Relaxed structures: P3221 SiO2(10-10) on I41/amd TiO2(101)

3 cells of SiO2(10-10) on 4 of TiO2(101), with [0001] along [1-1-1]; the film is strained by +1.5% and −3.0% in the plane and +0.2% along its normal. The learned potential PET-MAD placed the film on the substrate, for up to three pairs of terminations. DFT then relaxed up to 6 Å on each side of the interface, with the rest of the substrate held and the rest of the film rigid, and the same atoms of each slab alone.

The interface (186 O, 45 Si and 48 Ti atoms), relaxed in r2SCAN+rVV10:
279
Lattice="1.8927 5.1208 0 -13.2486 5.1208 0 0 0 56" pbc="T T F"
O -0.004 0.949 6.911
O -9.468 6.07 6.911
O -5.682 6.07 6.911
O -1.897 6.07 6.911
O -5.68 3.062 7.544
O -1.895 3.062 7.544
O -11.358 8.183 7.544
O -7.573 8.183 7.544
Ti -3.789 2.561 7.766
Ti -0.004 2.561 7.766
Ti -9.467 7.681 7.766
Ti -5.682 7.681 7.766
O -11.359 4.516 8.316
O -7.574 4.516 8.316
O -3.788 4.516 8.316
O -0.003 4.516 8.316
Ti -9.472 4.893 8.334
Ti -5.687 4.893 8.334
Ti -1.901 4.893 8.334
Ti -11.365 10.013 8.334
O -3.787 1.625 9.275
O -0.002 1.625 9.275
O -9.465 6.746 9.275
O -5.68 6.746 9.275
O -9.465 4.502 10.373
O -5.679 4.502 10.373
O -1.894 4.502 10.373
O -11.357 9.622 10.373
Ti 0.004 1.137 11.17
Ti -9.459 6.258 11.17
Ti -5.674 6.258 11.17
Ti -1.889 6.258 11.17
O -1.893 1.54 11.296
O -11.356 6.661 11.296
O -7.571 6.661 11.296
O -3.785 6.661 11.296
O -7.571 3.019 11.851
O -3.785 3.019 11.851
O 0 3.019 11.851
O -9.463 8.139 11.851
Ti -5.678 3.386 11.997
Ti -1.893 3.386 11.997
Ti -11.356 8.506 11.997
Ti -7.571 8.506 11.997
O 0 0.108 12.73
O -9.463 5.229 12.73
O -5.678 5.229 12.73
O -1.893 5.229 12.73
O -5.678 3.053 13.902
O -1.893 3.053 13.902
O -11.356 8.174 13.902
O -7.571 8.174 13.902
Ti -9.463 4.897 14.635
Ti -5.678 4.897 14.635
Ti -1.893 4.897 14.635
Ti -11.356 10.018 14.635
O -11.356 5.264 14.781
O -7.571 5.264 14.781
O -3.785 5.264 14.781
O 0 5.264 14.781
O -3.785 1.62 15.368
O 0 1.62 15.368
O -9.463 6.74 15.368
O -5.678 6.74 15.368
Ti -1.893 1.986 15.514
Ti -11.356 7.107 15.514
Ti -7.571 7.107 15.514
Ti -3.785 7.107 15.514
O -9.463 3.83 16.248
O -5.678 3.83 16.248
O -1.893 3.83 16.248
O -11.356 8.951 16.248
O -1.893 1.654 17.419
O -11.356 6.775 17.419
O -7.571 6.775 17.419
O -3.785 6.775 17.419
Ti -5.678 3.498 18.152
Ti -1.893 3.498 18.152
Ti -11.356 8.618 18.152
Ti -7.571 8.618 18.152
O -7.571 3.865 18.298
O -3.785 3.865 18.298
O 0 3.865 18.298
O -9.463 8.985 18.298
O 0 0.221 18.886
O -9.463 5.341 18.886
O -5.678 5.341 18.886
O -1.893 5.341 18.886
Ti -11.356 5.708 19.032
Ti -7.571 5.708 19.032
Ti -3.785 5.708 19.032
Ti 0 5.708 19.032
O -5.678 2.431 19.765
O -1.893 2.431 19.765
O -11.356 7.552 19.765
O -7.571 7.552 19.765
O -11.356 5.376 20.936
O -7.571 5.376 20.936
O -3.785 5.376 20.936
O 0 5.376 20.936
Ti -1.893 2.099 21.67
Ti -11.356 7.219 21.67
Ti -7.571 7.219 21.67
Ti -3.785 7.219 21.67
O 0.017 2.448 21.844
O -3.782 2.469 21.812
O -9.475 7.583 21.801
O -5.704 7.586 21.843
O -1.863 3.949 22.33
O -9.482 3.932 22.4
O -5.693 3.946 22.445
O -11.345 9.041 22.434
Ti -3.772 4.317 22.549
Ti -9.464 9.388 22.49
Ti -7.568 4.315 22.577
Ti -0.018 4.305 22.607
O -11.389 6.134 23.244
O -3.794 6.155 23.224
O -1.878 1.028 23.31
O -7.728 6.143 23.309
O -3.542 3.981 24.38
O -7.606 3.986 24.499
O -0.023 3.995 24.505
O -9.42 9.111 24.473
Ti -11.471 5.861 25.022
O -5.749 6.22 25.086
Ti -7.526 5.74 25.209
Ti -0.069 5.796 25.191
Ti -3.739 5.854 25.179
O -1.869 6.206 25.416
O 0.022 0.79 25.544
O -9.575 5.973 25.534
O -11.425 7.672 25.547
O -1.753 2.485 25.757
O -5.667 2.597 25.845
Ti -9.509 7.839 25.834
O -7.635 7.568 25.902
Ti -3.788 3.093 26.057
Ti -5.692 7.895 26.088
Ti 0.005 2.831 26.213
O -4.192 4.854 26.55
O -7.564 4.607 27.075
O -0.283 4.633 27.051
O -9.714 8.546 27.447
O -5.607 6.986 27.645
O -3.047 3.11 27.726
O 0.525 2.141 27.845
Si -7.923 4.433 28.702
Si -0.062 4.952 28.663
O -3.116 6.857 28.667
O -7.408 8.702 28.718
O 1.54 4.988 28.829
Si -8.984 8.919 28.847
Si -3.584 2.404 29.044
O -11.095 5.394 29.016
Si -12.519 6.166 29.016
Si -4.684 7.061 28.961
O -2.531 1.206 29.292
O -6.823 3.483 29.46
O -8.179 5.753 29.595
O -0.646 3.83 29.672
O -5.092 5.843 29.928
O -9.535 7.948 30.018
O -3.762 3.444 30.266
O -12.617 6.824 30.477
Si -8.739 6.737 30.769
Si 0.075 3.14 30.941
Si -4.285 4.84 30.904
O 1.308 4.007 31.512
O -3.002 5.644 31.479
O -7.436 7.364 31.488
O -9.693 6.092 31.919
O -1.005 2.883 32.099
O -5.325 4.531 32.087
O -0.708 5.997 32.669
O -5.128 7.714 32.661
O -9.557 9.425 32.676
Si -2.3 5.989 32.887
Si -6.721 7.696 32.885
Si -11.152 9.411 32.882
Si -1.329 1.733 33.177
Si -5.745 3.44 33.177
Si -10.161 5.147 33.177
O -0.173 0.637 33.414
O -4.589 2.344 33.414
O -9.005 4.051 33.414
O -2.726 4.863 33.965
O -7.142 6.57 33.965
O -11.558 8.277 33.965
O -1.612 2.514 34.558
O -6.028 4.221 34.558
O -10.444 5.927 34.558
Si -2.067 3.958 35.126
Si -6.483 5.665 35.126
Si -10.899 7.371 35.126
O -0.796 4.77 35.708
O -5.212 6.477 35.708
O -9.629 8.184 35.708
O -3.134 3.696 36.302
O -7.55 5.402 36.302
O -11.967 7.109 36.302
O 1.496 5.161 36.883
O -2.92 6.868 36.883
O -7.336 8.575 36.883
Si -0.094 5.135 37.111
Si -4.511 6.843 37.111
Si -8.927 8.549 37.111
Si -3.537 2.586 37.406
Si -7.953 4.293 37.406
Si -12.369 6 37.406
O -2.381 1.49 37.643
O -6.797 3.197 37.643
O -11.213 4.904 37.643
O -0.518 4.009 38.193
O -4.934 5.716 38.193
O -9.35 7.423 38.193
O 0.596 1.66 38.786
O -3.82 3.367 38.786
O -8.236 5.074 38.786
Si 0.141 3.104 39.354
Si -4.275 4.811 39.354
Si -8.691 6.518 39.354
O 1.412 3.916 39.936
O -3.004 5.623 39.936
O -7.421 7.33 39.936
O -0.926 2.842 40.531
O -5.342 4.549 40.531
O -9.758 6.256 40.531
O -0.712 6.014 41.112
O -5.128 7.721 41.112
O -9.544 9.428 41.112
Si -2.303 5.989 41.339
Si -6.719 7.696 41.339
Si -11.135 9.403 41.339
Si -1.329 1.733 41.634
Si -5.745 3.44 41.634
Si -10.161 5.147 41.634
O -0.173 0.637 41.871
O -4.589 2.344 41.871
O -9.005 4.051 41.871
O -2.726 4.863 42.422
O -7.142 6.57 42.422
O -11.558 8.277 42.422
O -1.617 2.511 43.016
O -6.033 4.218 43.016
O -10.45 5.925 43.016
Si -2.089 3.947 43.584
Si -6.505 5.654 43.584
Si -10.921 7.361 43.584
O -0.833 4.75 44.209
O -5.249 6.457 44.209
O -9.665 8.164 44.209
O -3.179 3.678 44.741
O -7.595 5.385 44.741
O -12.011 7.092 44.741
O 1.477 5.118 45.36
O -2.939 6.825 45.36
O -7.356 8.532 45.36
Si -0.116 5.132 45.595
Si -4.532 6.839 45.595
Si -8.948 8.546 45.595
Si -3.566 2.575 45.852
Si -7.982 4.282 45.852
Si -12.398 5.989 45.852
O -2.392 1.498 46.101
O -6.809 3.205 46.101
O -11.225 4.912 46.101
O -0.494 4.011 46.713
O -4.91 5.718 46.713
O -9.326 7.425 46.713
O 0.532 1.661 47.224
O -3.884 3.368 47.224
O -8.3 5.075 47.224
Si 0.345 3.15 47.799
Si -4.071 4.857 47.799
Si -8.488 6.564 47.799
O 0.923 3.664 49.091
O -3.493 5.371 49.091
O -7.909 7.078 49.091

The strained slab of P3221 SiO2(10-10) alone (90 O and 45 Si atoms), relaxed in r2SCAN+rVV10:
135
Lattice="1.8927 5.1208 0 -13.2486 5.1208 0 0 0 35.84" pbc="T T F"
O 0.209 2.205 7.198
O -7.623 3.16 7.741
O -2.349 4.084 7.898
O 0.515 5.165 7.865
O -5.067 2.978 7.999
Si -0.133 1.1 8.198
O -12.162 4.997 8.432
Si -0.998 4.989 8.435
Si -3.492 3.051 8.549
O -3.233 1.463 8.617
Si -6.43 2.488 8.735
O -9.733 3.967 8.935
Si -8.111 4.152 8.963
Si -9.397 9.019 9.016
O -8.079 5.737 9.335
O -4.713 6.081 9.338
O -9.775 7.663 9.716
O -0.037 1.71 9.791
O -0.795 4.326 9.883
O -6.987 3.495 9.955
O -3.769 3.626 10.043
Si -8.715 6.665 10.505
Si -0.031 3.121 10.589
Si -4.299 5.044 10.597
O -3.04 5.805 11.226
O -7.49 7.426 11.213
O -11.851 8.863 11.166
O -9.665 6.023 11.624
O -5.346 4.62 11.794
O -0.924 2.894 11.905
O -9.571 9.454 12.33
O -0.699 5.988 12.391
O -5.131 7.684 12.433
Si -2.285 5.995 12.617
Si -6.717 7.695 12.619
Si -11.189 9.383 12.556
Si -1.329 1.729 12.892
Si -5.745 3.436 12.892
Si -10.161 5.143 12.892
O -0.173 0.633 13.129
O -4.589 2.34 13.129
O -9.005 4.047 13.129
O -2.726 4.859 13.68
O -7.142 6.566 13.68
O -11.558 8.273 13.68
O -1.612 2.51 14.273
O -6.028 4.216 14.273
O -10.444 5.923 14.273
Si -2.067 3.954 14.841
Si -6.483 5.661 14.841
Si -10.899 7.367 14.841
O -0.796 4.766 15.423
O -5.212 6.473 15.423
O -9.629 8.18 15.423
O -3.134 3.692 16.018
O -7.55 5.399 16.018
O -11.967 7.106 16.018
O 1.496 5.157 16.598
O -2.92 6.864 16.598
O -7.336 8.571 16.598
Si -0.094 5.131 16.826
Si -4.511 6.838 16.826
Si -8.927 8.545 16.826
Si -3.537 2.582 17.121
Si -7.953 4.289 17.121
Si -12.369 5.996 17.121
O -2.381 1.486 17.358
O -6.797 3.193 17.358
O -11.213 4.9 17.358
O -0.518 4.005 17.908
O -4.934 5.712 17.908
O -9.35 7.419 17.908
O 0.596 1.656 18.502
O -3.82 3.363 18.502
O -8.236 5.07 18.502
Si 0.141 3.1 19.07
Si -4.275 4.807 19.07
Si -8.691 6.514 19.07
O 1.412 3.912 19.651
O -3.004 5.619 19.651
O -7.421 7.326 19.651
O -0.926 2.838 20.246
O -5.342 4.545 20.246
O -9.758 6.252 20.246
O -0.712 6.01 20.827
O -5.128 7.717 20.827
O -9.544 9.424 20.827
Si -2.303 5.985 21.054
Si -6.719 7.692 21.054
Si -11.135 9.399 21.054
Si -1.329 1.729 21.349
Si -5.745 3.436 21.349
Si -10.161 5.143 21.349
O -0.173 0.633 21.586
O -4.589 2.34 21.586
O -9.005 4.047 21.586
O -2.726 4.859 22.137
O -7.142 6.566 22.137
O -11.558 8.273 22.137
O -1.617 2.507 22.731
O -6.033 4.214 22.731
O -10.45 5.92 22.731
Si -2.089 3.943 23.299
Si -6.505 5.65 23.299
Si -10.921 7.357 23.299
O -0.833 4.746 23.924
O -5.249 6.452 23.924
O -9.665 8.159 23.924
O -3.179 3.674 24.456
O -7.595 5.381 24.456
O -12.011 7.088 24.456
O 1.477 5.114 25.075
O -2.939 6.821 25.075
O -7.356 8.528 25.075
Si -0.116 5.128 25.31
Si -4.532 6.835 25.31
Si -8.948 8.541 25.31
Si -3.566 2.571 25.568
Si -7.982 4.278 25.568
Si -12.398 5.985 25.568
O -2.392 1.494 25.816
O -6.809 3.201 25.816
O -11.225 4.908 25.816
O -0.494 4.007 26.428
O -4.91 5.714 26.428
O -9.326 7.421 26.428
O 0.532 1.657 26.939
O -3.884 3.364 26.939
O -8.3 5.071 26.939
Si 0.345 3.146 27.514
Si -4.071 4.853 27.514
Si -8.488 6.56 27.514
O 0.923 3.66 28.806
O -3.493 5.367 28.806
O -7.909 7.074 28.806

The interface (186 O, 45 Si and 48 Ti atoms), relaxed in r2SCAN+rVV10:
279
Lattice="1.8927 5.1208 0 -13.2486 5.1208 0 0 0 56" pbc="T T F"
O -0.004 0.949 7.312
O -9.468 6.07 7.312
O -5.682 6.07 7.312
O -1.897 6.07 7.312
O -5.68 3.062 7.945
O -1.895 3.062 7.945
O -11.358 8.183 7.945
O -7.573 8.183 7.945
Ti -3.789 2.561 8.167
Ti -0.004 2.561 8.167
Ti -9.467 7.681 8.167
Ti -5.682 7.681 8.167
O -11.359 4.516 8.716
O -7.574 4.516 8.716
O -3.788 4.516 8.716
O -0.003 4.516 8.716
Ti -9.472 4.893 8.734
Ti -5.687 4.893 8.734
Ti -1.901 4.893 8.734
Ti -11.365 10.013 8.734
O -3.787 1.625 9.676
O -0.002 1.625 9.676
O -9.465 6.746 9.676
O -5.68 6.746 9.676
O -9.465 4.502 10.773
O -5.679 4.502 10.773
O -1.894 4.502 10.773
O -11.357 9.622 10.773
Ti 0.004 1.137 11.57
Ti -9.459 6.258 11.57
Ti -5.674 6.258 11.57
Ti -1.889 6.258 11.57
O -1.893 1.54 11.696
O -11.356 6.661 11.696
O -7.571 6.661 11.696
O -3.785 6.661 11.696
O -7.571 3.019 12.252
O -3.785 3.019 12.252
O 0 3.019 12.252
O -9.463 8.139 12.252
Ti -5.678 3.386 12.398
Ti -1.893 3.386 12.398
Ti -11.356 8.506 12.398
Ti -7.571 8.506 12.398
O 0 0.108 13.131
O -9.463 5.229 13.131
O -5.678 5.229 13.131
O -1.893 5.229 13.131
O -5.678 3.053 14.302
O -1.893 3.053 14.302
O -11.356 8.174 14.302
O -7.571 8.174 14.302
Ti -9.463 4.897 15.036
Ti -5.678 4.897 15.036
Ti -1.893 4.897 15.036
Ti -11.356 10.018 15.036
O -11.356 5.264 15.182
O -7.571 5.264 15.182
O -3.785 5.264 15.182
O 0 5.264 15.182
O -3.785 1.62 15.769
O 0 1.62 15.769
O -9.463 6.74 15.769
O -5.678 6.74 15.769
Ti -1.893 1.986 15.915
Ti -11.356 7.107 15.915
Ti -7.571 7.107 15.915
Ti -3.785 7.107 15.915
O -9.463 3.83 16.648
O -5.678 3.83 16.648
O -1.893 3.83 16.648
O -11.356 8.951 16.648
O -1.893 1.654 17.82
O -11.356 6.775 17.82
O -7.571 6.775 17.82
O -3.785 6.775 17.82
Ti -5.678 3.498 18.553
Ti -1.893 3.498 18.553
Ti -11.356 8.618 18.553
Ti -7.571 8.618 18.553
O -7.571 3.865 18.699
O -3.785 3.865 18.699
O 0 3.865 18.699
O -9.463 8.985 18.699
O 0 0.221 19.286
O -9.463 5.341 19.286
O -5.678 5.341 19.286
O -1.893 5.341 19.286
Ti -11.356 5.708 19.432
Ti -7.571 5.708 19.432
Ti -3.785 5.708 19.432
Ti 0 5.708 19.432
O -5.678 2.431 20.166
O -1.893 2.431 20.166
O -11.356 7.552 20.166
O -7.571 7.552 20.166
O -11.356 5.376 21.337
O -7.571 5.376 21.337
O -3.785 5.376 21.337
O 0 5.376 21.337
Ti -1.893 2.099 22.07
Ti -11.356 7.219 22.07
Ti -7.571 7.219 22.07
Ti -3.785 7.219 22.07
O -3.772 2.487 22.229
O -0.007 2.476 22.231
O -9.485 7.57 22.229
O -5.672 7.586 22.196
O -9.476 3.936 22.786
O -5.66 3.947 22.804
O -1.889 3.946 22.826
O -11.365 9.042 22.844
Ti -7.564 4.332 22.876
Ti -9.475 9.381 22.942
Ti -3.775 4.309 22.99
Ti -0.017 4.336 23.012
O -7.588 6.143 23.622
O -1.916 1.022 23.74
O -11.469 6.134 23.653
O -3.722 6.169 23.654
O -7.499 3.974 24.751
O -0.06 3.977 24.932
O -9.441 9.104 24.883
O -3.729 4.052 24.959
Ti -11.335 5.795 25.42
O -9.48 6.027 25.536
Ti -3.811 5.966 25.546
O -5.665 6.313 25.489
Ti -7.484 5.842 25.622
Ti -0.107 5.763 25.698
O -1.936 6.295 25.825
O -0.04 0.893 25.882
O -11.368 7.606 26.056
O -7.527 7.683 26.25
Ti -7.583 3.091 26.293
O -1.912 2.484 26.421
Ti -9.51 7.812 26.441
O -5.696 2.587 26.507
Ti 0.001 2.724 26.468
Ti -3.783 3.034 26.629
O -7.453 4.711 27.081
O -4.18 5.053 27.163
O -0.319 4.701 27.37
O -9.594 9.094 27.814
O -9.256 6.701 27.939
O 0.42 2.544 28.25
O -3.53 3.292 28.506
Si 0.075 4.027 28.823
Si -3.924 4.869 28.76
Si -9.148 7.965 28.937
O -2.887 6.006 29.287
O 1.297 4.861 29.435
O -7.653 8.299 29.443
O -5.256 5.072 29.659
O -1.062 3.8 29.964
O -10.057 7.529 30.204
O -7.197 3.488 30.474
O -11.492 5.247 30.543
O -2.645 1.704 30.611
Si -2.357 6.693 30.677
Si -8.768 3.585 30.788
Si -13.087 5.229 30.804
Si -5.842 4.233 30.918
Si -1.403 2.636 31.057
Si -10.276 6.178 31.08
O -4.797 3.022 31.169
O -9.039 5.14 31.185
O -0.175 1.616 31.277
O -2.818 5.649 31.829
O -11.629 9.249 31.91
O -7.27 7.641 31.95
O -6.104 5.219 32.187
O -1.669 3.368 32.467
O -10.563 6.793 32.537
Si -2.129 4.814 33.017
Si -6.579 6.581 32.966
Si -10.976 8.28 33.027
O -0.871 5.649 33.589
O -5.277 7.321 33.588
O -9.683 9.064 33.586
O -3.203 4.562 34.184
O -7.619 6.269 34.184
O -12.035 7.976 34.184
O -0.465 0.907 34.764
O -4.881 2.614 34.764
O -9.297 4.321 34.764
Si -2.055 0.881 34.992
Si -6.472 2.588 34.992
Si -10.888 4.295 34.992
Si -3.605 3.453 35.287
Si -8.021 5.16 35.287
Si -12.438 6.867 35.287
O -2.449 2.357 35.524
O -6.865 4.064 35.524
O -11.281 5.771 35.524
O -0.586 4.876 36.075
O -5.002 6.583 36.075
O -9.419 8.29 36.075
O 0.528 2.527 36.668
O -3.888 4.234 36.668
O -8.305 5.941 36.668
Si 0.073 3.971 37.236
Si -4.343 5.678 37.236
Si -8.76 7.385 37.236
O 1.343 4.783 37.818
O -3.073 6.49 37.818
O -7.489 8.197 37.818
O -0.995 3.709 38.413
O -5.411 5.416 38.413
O -9.827 7.123 38.413
O -2.673 1.76 38.993
O -7.089 3.467 38.993
O -11.505 5.174 38.993
Si -4.264 1.735 39.221
Si -8.68 3.442 39.221
Si -13.096 5.149 39.221
Si -1.397 2.599 39.516
Si -5.813 4.306 39.516
Si -10.229 6.013 39.516
O -0.241 1.503 39.753
O -4.657 3.21 39.753
O -9.073 4.917 39.753
O -2.794 5.729 40.303
O -7.21 7.436 40.303
O -11.627 9.143 40.303
O -1.68 3.38 40.897
O -6.096 5.087 40.897
O -10.513 6.794 40.897
Si -2.135 4.824 41.465
Si -6.551 6.531 41.465
Si -10.968 8.238 41.465
O -0.865 5.636 42.046
O -5.281 7.343 42.046
O -9.697 9.05 42.046
O -3.203 4.562 42.641
O -7.619 6.269 42.641
O -12.035 7.976 42.641
O -0.465 0.907 43.222
O -4.881 2.614 43.222
O -9.297 4.321 43.222
Si -2.055 0.881 43.449
Si -6.472 2.588 43.449
Si -10.888 4.295 43.449
Si -3.598 3.459 43.747
Si -8.014 5.166 43.747
Si -12.43 6.873 43.747
O -2.448 2.353 43.997
O -6.864 4.06 43.997
O -11.28 5.767 43.997
O -0.641 4.859 44.504
O -5.058 6.566 44.504
O -9.474 8.273 44.504
O 0.595 2.579 45.113
O -3.821 4.286 45.113
O -8.237 5.993 45.113
Si 0.033 3.983 45.686
Si -4.383 5.69 45.686
Si -8.8 7.397 45.686
O 1.081 4.976 46.384
O -3.335 6.683 46.384
O -7.751 8.39 46.384
O -1.072 3.518 46.797
O -5.488 5.225 46.797
O -9.905 6.932 46.797
O -3.021 1.944 47.523
O -7.438 3.651 47.523
O -11.854 5.358 47.523
Si -1.528 2.304 47.68
Si -5.944 4.011 47.68
Si -10.361 5.718 47.68
Si 1.743 4.915 47.924
Si -2.673 6.622 47.924
Si -7.089 8.329 47.924
O -0.642 1.315 48.505
O -5.059 3.022 48.505
O -9.475 4.729 48.505
O -2.919 5.322 48.692
O -7.335 7.029 48.692
O -11.751 8.736 48.692

The strained slab of P3221 SiO2(10-10) alone (90 O and 45 Si atoms), relaxed in r2SCAN+rVV10:
135
Lattice="1.8927 5.1208 0 -13.2486 5.1208 0 0 0 34.56" pbc="T T F"
O -8.455 6.372 6.818
O 0.755 2.393 7.394
O -3.671 4.107 7.353
Si -8.597 7.214 8.058
Si -4.033 5.274 8.239
Si 0.391 3.578 8.255
O 1.32 4.833 8.633
O -3.113 6.528 8.636
O -7.53 8.277 8.63
O -0.923 3.678 9.194
O -5.363 5.359 9.161
O -9.75 7.103 9.186
O -2.667 1.754 9.832
O -7.099 3.451 9.83
O -11.487 5.176 9.828
Si -4.259 1.767 10.022
Si -8.693 3.473 10.032
Si -13.079 5.191 10.021
Si -1.393 2.604 10.317
Si -5.822 4.303 10.309
Si -10.21 6.032 10.307
O -0.212 1.536 10.583
O -4.639 3.238 10.575
O -9.037 4.957 10.573
O -2.813 5.749 11.095
O -7.243 7.466 11.109
O -11.636 9.17 11.093
O -1.678 3.413 11.68
O -6.095 5.129 11.664
O -10.502 6.835 11.673
Si -2.142 4.847 12.258
Si -6.561 6.557 12.257
Si -10.973 8.264 12.257
O -0.871 5.658 12.842
O -5.287 7.363 12.842
O -9.703 9.074 12.843
O -3.201 4.567 13.438
O -7.617 6.274 13.438
O -12.034 7.981 13.438
O -0.464 0.912 14.019
O -4.88 2.619 14.019
O -9.296 4.326 14.019
Si -2.054 0.886 14.246
Si -6.47 2.593 14.246
Si -10.886 4.3 14.246
Si -3.604 3.458 14.541
Si -8.02 5.165 14.541
Si -12.436 6.872 14.541
O -2.448 2.362 14.778
O -6.864 4.069 14.778
O -11.28 5.776 14.778
O -0.585 4.881 15.329
O -5.001 6.588 15.329
O -9.417 8.295 15.329
O 0.529 2.532 15.922
O -3.887 4.239 15.922
O -8.303 5.946 15.922
Si 0.074 3.976 16.49
Si -4.342 5.683 16.49
Si -8.758 7.39 16.49
O 1.345 4.788 17.072
O -3.071 6.495 17.072
O -7.487 8.202 17.072
O -0.993 3.714 17.667
O -5.409 5.421 17.667
O -9.825 7.128 17.667
O -2.672 1.765 18.247
O -7.088 3.472 18.247
O -11.504 5.179 18.247
Si -4.262 1.74 18.475
Si -8.678 3.447 18.475
Si -13.095 5.154 18.475
Si -1.396 2.604 18.77
Si -5.812 4.311 18.77
Si -10.228 6.018 18.77
O -0.24 1.508 19.007
O -4.656 3.216 19.007
O -9.072 4.922 19.007
O -2.793 5.735 19.557
O -7.209 7.441 19.557
O -11.625 9.149 19.557
O -1.679 3.385 20.151
O -6.095 5.092 20.151
O -10.511 6.799 20.151
Si -2.134 4.829 20.719
Si -6.55 6.536 20.719
Si -10.966 8.243 20.719
O -0.863 5.641 21.3
O -5.279 7.348 21.3
O -9.696 9.055 21.3
O -3.201 4.567 21.895
O -7.617 6.274 21.895
O -12.034 7.981 21.895
O -0.464 0.912 22.476
O -4.88 2.619 22.476
O -9.296 4.326 22.476
Si -2.054 0.886 22.703
Si -6.47 2.593 22.703
Si -10.886 4.3 22.703
Si -3.596 3.464 23.001
Si -8.012 5.171 23.001
Si -12.429 6.878 23.001
O -2.447 2.358 23.251
O -6.863 4.065 23.251
O -11.279 5.772 23.251
O -0.64 4.864 23.758
O -5.056 6.571 23.758
O -9.472 8.278 23.758
O 0.597 2.584 24.367
O -3.819 4.291 24.367
O -8.236 5.998 24.367
Si 0.034 3.988 24.94
Si -4.382 5.695 24.94
Si -8.798 7.402 24.94
O 1.083 4.981 25.638
O -3.334 6.688 25.638
O -7.75 8.395 25.638
O -1.071 3.523 26.052
O -5.487 5.23 26.052
O -9.903 6.937 26.052
O -3.02 1.949 26.778
O -7.436 3.656 26.778
O -11.852 5.363 26.778
Si -1.527 2.309 26.934
Si -5.943 4.016 26.934
Si -10.359 5.723 26.934
Si 1.745 4.92 27.179
Si -2.671 6.627 27.179
Si -7.088 8.334 27.179
O -0.641 1.321 27.759
O -5.057 3.027 27.759
O -9.473 4.734 27.759
O -2.917 5.327 27.946
O -7.333 7.034 27.946
O -11.75 8.741 27.946
